Relaxed surfaces of HoFe6Ga6 (Immm)

Miller indices refer to the conventional cell with roughly a = 5.0 Å, b = 8.5 Å, c = 8.6 Å. A slab's termination, or an adsorbate's site, needn't be the most stable one. Unless it was free, the lattice is the bulk crystal's, which may come from another functional.

A (001) slab (12 Fe, 12 Ga and 2 Ho atoms, net moment 25.2 μB), relaxed in RPBE with the first 13 atoms held:
26
Lattice="5.0707 0 0 0 8.5977 0 0 0 22.7049" pbc="T T F"
Ga 0 0 6.447
Ga 0 4.299 6.754
Fe 1.216 2.12 7.319
Fe 3.854 2.12 7.319
Fe 1.216 6.478 7.319
Fe 3.854 6.478 7.319
Ga 2.535 0 7.593
Ga 2.535 4.299 7.827
Ho 0 0 9.423
Fe 2.535 2.089 9.423
Ga 0 2.86 9.423
Ga 0 5.737 9.423
Fe 2.535 6.509 9.423
Ga 2.535 4.299 10.734
Ga 2.535 0 11.042
Fe 1.267 2.155 11.611
Fe 3.804 2.155 11.611
Fe 1.267 6.443 11.611
Fe 3.804 6.443 11.611
Ga 0 4.299 12.178
Ga 0 0 12.518
Fe 0 2.244 13.686
Fe 0 6.354 13.686
Ga 2.535 1.351 13.822
Ho 2.535 4.299 13.757
Ga 2.535 7.247 13.822

A (001) slab (12 Fe, 12 Ga and 2 Ho atoms, net moment 25.1 μB), relaxed in RPBE with the first 13 atoms held:
26
Lattice="5.0707 0 0 0 8.5977 0 0 0 22.7049" pbc="T T F"
Ga 2.535 1.353 6.39
Ho 2.535 4.299 6.424
Ga 2.535 7.245 6.39
Fe 0 2.24 6.521
Fe 0 6.358 6.521
Ga 0 0 7.689
Ga 0 4.299 8.017
Fe 1.268 2.149 8.601
Fe 3.803 2.149 8.601
Fe 1.268 6.448 8.601
Fe 3.803 6.448 8.601
Ga 2.535 0 9.177
Ga 2.535 4.299 9.423
Ga 0 2.912 10.718
Ga 0 5.686 10.718
Ho 0 0 10.755
Fe 2.535 2.087 10.84
Fe 2.535 6.511 10.84
Ga 2.535 4.299 12.377
Ga 2.535 0 12.599
Fe 1.197 2.118 12.874
Fe 3.873 2.118 12.874
Fe 1.197 6.479 12.874
Fe 3.873 6.479 12.874
Ga 0 4.299 13.444
Ga 0 0 13.747

A (001) slab with CO2H added as an adsorbate (1 C, 24 Fe, 24 Ga, 1 H, 4 Ho and 2 O atoms, net moment 49 μB), relaxed in RPBE with the first 26 atoms held:
56
Lattice="5.0707 8.5977 0 -5.0707 8.5977 0 0 0 22.7049" pbc="T T F"
Ga 0 0 6.447
Ga 0 8.598 6.447
Ga 0 4.299 6.754
Ga 0 12.897 6.754
Fe -1.216 2.12 7.319
Fe 1.216 2.12 7.319
Fe -1.216 6.478 7.319
Fe 1.216 6.478 7.319
Fe -1.216 10.718 7.319
Fe 1.216 10.718 7.319
Fe -1.216 15.076 7.319
Fe 1.216 15.076 7.319
Ga -2.535 8.598 7.593
Ga 2.535 8.598 7.593
Ga -2.535 4.299 7.827
Ga 2.535 4.299 7.827
Ho 0 0 9.423
Ga 0 2.86 9.423
Ga 0 5.737 9.423
Fe -2.535 6.509 9.423
Fe 2.535 6.509 9.423
Ho 0 8.598 9.423
Fe -2.535 10.687 9.423
Fe 2.535 10.687 9.423
Ga 0 11.458 9.423
Ga 0 14.335 9.423
Ga -2.493 4.295 10.775
Ga 2.495 4.296 10.789
Ga -2.54 8.597 11.035
Ga 2.539 8.6 11.035
Fe -1.248 2.146 11.601
Fe 1.242 2.144 11.595
Fe -1.261 6.435 11.613
Fe 1.26 6.434 11.608
Fe -1.271 10.755 11.604
Fe 1.27 10.754 11.606
Fe -1.269 15.035 11.607
Fe 1.271 15.031 11.601
Ga -0.004 12.891 12.097
Ga 0.008 4.293 12.314
Ga -0.004 8.581 12.476
Ga -0.004 17.157 12.544
Fe 0 10.751 13.633
Fe 0 2.21 13.699
Fe 0.006 6.393 13.692
Ga 2.521 7.345 13.73
Fe 0.03 14.897 13.734
Ga -2.546 7.327 13.753
Ga -2.57 10.013 13.772
Ga 2.563 10.03 13.81
Ho -2.407 12.987 13.937
Ho 2.426 12.99 13.872
C -0.081 13.714 15.279
O -1.103 13.169 15.818
O 1.148 13.278 15.928
H 0.909 12.601 16.601

A (001) slab with CO2H added as an adsorbate (1 C, 24 Fe, 24 Ga, 1 H, 4 Ho and 2 O atoms, net moment 48.8 μB), relaxed in RPBE with the first 26 atoms held:
56
Lattice="5.0707 8.5977 0 -5.0707 8.5977 0 0 0 22.7049" pbc="T T F"
Ga 0 0 6.447
Ga 0 8.598 6.447
Ga 0 4.299 6.754
Ga 0 12.897 6.754
Fe -1.216 2.12 7.319
Fe 1.216 2.12 7.319
Fe -1.216 6.478 7.319
Fe 1.216 6.478 7.319
Fe -1.216 10.718 7.319
Fe 1.216 10.718 7.319
Fe -1.216 15.076 7.319
Fe 1.216 15.076 7.319
Ga -2.535 8.598 7.593
Ga 2.535 8.598 7.593
Ga -2.535 4.299 7.827
Ga 2.535 4.299 7.827
Ho 0 0 9.423
Ga 0 2.86 9.423
Ga 0 5.737 9.423
Fe -2.535 6.509 9.423
Fe 2.535 6.509 9.423
Ho 0 8.598 9.423
Fe -2.535 10.687 9.423
Fe 2.535 10.687 9.423
Ga 0 11.458 9.423
Ga 0 14.335 9.423
Ga 2.479 4.298 10.748
Ga -2.468 4.295 10.752
Ga -2.536 8.597 11.033
Ga 2.536 8.597 11.042
Fe -1.257 2.138 11.605
Fe 1.237 2.143 11.589
Fe -3.793 6.434 11.591
Fe -1.247 6.45 11.61
Fe 1.27 6.446 11.614
Fe -1.279 10.763 11.616
Fe 1.261 10.757 11.619
Fe -1.264 15.028 11.598
Ga 0.02 12.893 11.994
Ga 0.008 4.298 12.275
Ga 0.007 8.632 12.534
Ga -0.023 17.118 12.574
Fe -0.006 2.203 13.681
Fe 0.027 6.399 13.689
Ga -2.535 7.273 13.746
Ga -2.621 9.905 13.725
Fe -0.016 10.876 13.693
Fe 0.027 14.773 13.732
Ga 2.58 7.253 13.781
Ga 2.526 9.979 13.793
Ho -2.427 12.887 13.823
Ho 2.491 12.959 13.826
C 0.103 13.372 15.05
O -0.701 12.341 15.261
O 1.247 13.271 15.937
H 1.089 12.493 16.518

A (001) slab with CO2H added as an adsorbate (1 C, 24 Fe, 24 Ga, 1 H, 4 Ho and 2 O atoms, net moment 48.7 μB), relaxed in RPBE with the first 26 atoms held:
56
Lattice="5.0707 8.5977 0 -5.0707 8.5977 0 0 0 22.7049" pbc="T T F"
Ga 0 0 6.447
Ga 0 8.598 6.447
Ga 0 4.299 6.754
Ga 0 12.897 6.754
Fe -1.216 2.12 7.319
Fe 1.216 2.12 7.319
Fe -1.216 6.478 7.319
Fe 1.216 6.478 7.319
Fe -1.216 10.718 7.319
Fe 1.216 10.718 7.319
Fe -1.216 15.076 7.319
Fe 1.216 15.076 7.319
Ga -2.535 8.598 7.593
Ga 2.535 8.598 7.593
Ga -2.535 4.299 7.827
Ga 2.535 4.299 7.827
Ho 0 0 9.423
Ga 0 2.86 9.423
Ga 0 5.737 9.423
Fe -2.535 6.509 9.423
Fe 2.535 6.509 9.423
Ho 0 8.598 9.423
Fe -2.535 10.687 9.423
Fe 2.535 10.687 9.423
Ga 0 11.458 9.423
Ga 0 14.335 9.423
Ga -2.46 4.293 10.757
Ga 2.472 4.299 10.756
Ga -2.535 8.594 11.035
Ga 2.534 8.595 11.04
Fe -1.254 2.134 11.608
Fe 1.242 2.145 11.591
Fe -3.795 6.437 11.585
Fe -1.251 6.446 11.615
Fe 1.265 6.443 11.62
Fe -1.278 10.762 11.61
Fe 1.261 10.752 11.616
Fe -1.268 15.031 11.586
Ga 0.023 12.893 11.979
Ga 0.011 4.297 12.309
Ga -0.002 8.629 12.534
Ga -0.023 17.116 12.571
Fe -0.004 2.191 13.683
Fe 0.026 6.402 13.704
Ga -2.62 9.876 13.707
Fe 0.021 10.869 13.703
Fe -0.003 14.779 13.71
Ga -2.541 7.235 13.768
Ga 2.579 7.233 13.781
Ga 2.525 9.949 13.784
Ho -2.375 12.871 13.838
Ho 2.463 12.927 13.825
C 0.087 13.432 15.058
O -0.572 12.284 15.176
O 1.118 13.444 16.061
H 1.446 14.37 16.063

A (001) slab with CO2H added as an adsorbate (1 C, 24 Fe, 24 Ga, 1 H, 4 Ho and 2 O atoms, net moment 49 μB), relaxed in RPBE with the first 26 atoms held:
56
Lattice="5.0707 8.5977 0 -5.0707 8.5977 0 0 0 22.7049" pbc="T T F"
Ga 0 0 6.447
Ga 0 8.598 6.447
Ga 0 4.299 6.754
Ga 0 12.897 6.754
Fe -1.216 2.12 7.319
Fe 1.216 2.12 7.319
Fe -1.216 6.478 7.319
Fe 1.216 6.478 7.319
Fe -1.216 10.718 7.319
Fe 1.216 10.718 7.319
Fe -1.216 15.076 7.319
Fe 1.216 15.076 7.319
Ga -2.535 8.598 7.593
Ga 2.535 8.598 7.593
Ga -2.535 4.299 7.827
Ga 2.535 4.299 7.827
Ho 0 0 9.423
Ga 0 2.86 9.423
Ga 0 5.737 9.423
Fe -2.535 6.509 9.423
Fe 2.535 6.509 9.423
Ho 0 8.598 9.423
Fe -2.535 10.687 9.423
Fe 2.535 10.687 9.423
Ga 0 11.458 9.423
Ga 0 14.335 9.423
Ga -2.488 12.9 10.734
Ga 2.482 12.893 10.738
Ga -2.534 8.599 11.023
Ga 2.532 8.599 11.031
Fe -1.257 2.161 11.624
Fe -1.278 6.45 11.632
Fe 1.258 6.433 11.62
Fe 3.8 6.454 11.595
Fe 1.267 10.738 11.596
Fe -3.784 10.751 11.629
Fe -1.237 10.755 11.582
Fe 1.243 15.037 11.586
Ga -0.012 4.3 11.989
Ga -0.01 12.898 12.26
Ga 0.042 8.54 12.571
Ga 5.024 8.658 12.553
Fe -0.029 2.364 13.736
Ga -2.699 7.372 13.688
Ga -2.354 9.9 13.734
Fe 0.041 10.814 13.683
Fe -0.034 14.995 13.671
Ho 2.417 4.27 13.793
Ho -2.47 4.38 13.792
Fe 0.051 6.205 13.763
Ga 2.529 7.262 13.759
Ga 2.549 9.999 13.805
O 0.783 3.595 15.22
O -0.936 5.198 15.225
C 0.361 4.884 15.437
H 0.779 5.325 16.355

A (001) slab (24 Fe, 24 Ga and 4 Ho atoms, net moment 50.1 μB), relaxed in RPBE with the first 26 atoms held:
52
Lattice="5.0707 8.5977 0 -5.0707 8.5977 0 0 0 22.7049" pbc="T T F"
Ga 0 0 6.447
Ga 0 8.598 6.447
Ga 0 4.299 6.754
Ga 0 12.897 6.754
Fe -1.216 2.12 7.319
Fe 1.216 2.12 7.319
Fe -1.216 6.478 7.319
Fe 1.216 6.478 7.319
Fe -1.216 10.718 7.319
Fe 1.216 10.718 7.319
Fe -1.216 15.076 7.319
Fe 1.216 15.076 7.319
Ga -2.535 8.598 7.593
Ga 2.535 8.598 7.593
Ga -2.535 4.299 7.827
Ga 2.535 4.299 7.827
Ho 0 0 9.423
Ga 0 2.86 9.423
Ga 0 5.737 9.423
Fe -2.535 6.509 9.423
Fe 2.535 6.509 9.423
Ho 0 8.598 9.423
Fe -2.535 10.687 9.423
Fe 2.535 10.687 9.423
Ga 0 11.458 9.423
Ga 0 14.335 9.423
Ga -2.536 4.299 10.737
Ga -2.534 12.897 10.737
Ga -2.535 8.598 11.048
Ga 2.535 8.598 11.048
Fe -1.267 2.156 11.61
Fe 1.267 2.156 11.61
Fe -1.267 6.442 11.61
Fe 1.267 6.442 11.61
Fe -1.266 10.753 11.611
Fe 1.267 10.754 11.611
Fe -1.267 15.04 11.611
Fe 1.266 15.04 11.611
Ga 0 4.299 12.184
Ga 0 12.897 12.189
Ga 0 0.001 12.531
Ga 0 8.597 12.531
Fe 0 2.248 13.688
Fe 0 6.35 13.688
Fe 0 10.844 13.689
Fe 0 14.95 13.688
Ho -2.534 4.299 13.761
Ho 2.534 4.299 13.761
Ga -2.535 7.246 13.82
Ga 2.535 7.246 13.82
Ga 2.536 9.95 13.82
Ga -2.536 9.95 13.82
